Relaxed point defects in ZnS (F-43m)

Each is one defect in a periodic cell, named by the atoms that it adds and removes. Nearby atoms may have rearranged, and its site needn't be the most stable one. Unless it was free, the lattice is the bulk crystal's, which may come from another functional.

One Zn vacancy (S32Zn31, net moment 1.4 μB), relaxed in r2SCAN+rVV10:
63
Lattice="0 10.7368 0 -10.7368 0 0 -10.7368 10.7368 10.7368" pbc="T T T"
Zn -5.368 0 0
Zn -8.1 2.637 0.032
Zn -5.368 5.368 0
Zn 0 5.368 0
Zn -2.637 8.1 0.032
S -9.445 1.292 1.292
S -4.02 1.342 1.342
S -6.716 4.021 1.339
S -1.342 4.02 1.342
S -9.395 6.717 1.342
S -4.021 6.716 1.339
S -6.717 9.395 1.342
S -1.292 9.445 1.292
Zn -10.704 2.637 2.637
Zn -10.769 8.1 2.637
Zn -2.637 10.704 2.637
Zn -8.1 10.769 2.637
Zn -5.368 2.677 2.677
Zn -8.06 5.369 2.677
Zn -2.677 5.368 2.677
Zn -5.369 8.06 2.677
S -9.398 4.021 4.021
S -4.026 4.026 4.026
S -12.075 6.716 4.021
S -6.711 6.711 4.026
S -9.395 9.395 4.02
S -4.021 9.398 4.021
S -12.079 12.079 4.02
S -6.716 12.075 4.021
Zn -10.737 5.368 5.368
Zn -5.368 5.368 5.368
Zn -13.413 8.06 5.369
Zn -8.06 8.06 5.368
Zn -10.737 10.737 5.368
Zn -5.368 10.737 5.368
Zn -13.413 13.413 5.368
Zn -8.06 13.413 5.369
S -14.763 6.711 6.711
S -9.398 6.716 6.716
S -12.079 9.395 6.717
S -6.716 9.398 6.716
S -14.758 12.075 6.716
S -9.395 12.079 6.717
S -12.075 14.758 6.716
S -6.711 14.763 6.711
Zn -16.105 8.06 8.06
Zn -10.704 8.1 8.1
Zn -8.1 10.704 8.1
Zn -13.374 10.769 8.1
Zn -16.105 13.413 8.06
Zn -10.769 13.374 8.1
Zn -13.413 16.105 8.06
Zn -8.06 16.105 8.06
S -14.757 9.395 9.395
S -9.445 9.445 9.445
S -12.029 12.029 9.445
S -17.454 12.079 9.395
S -14.758 14.758 9.398
S -9.395 14.757 9.395
S -17.452 17.452 9.398
S -12.079 17.454 9.395
Zn -13.374 13.374 10.704
Zn -18.837 18.837 10.704
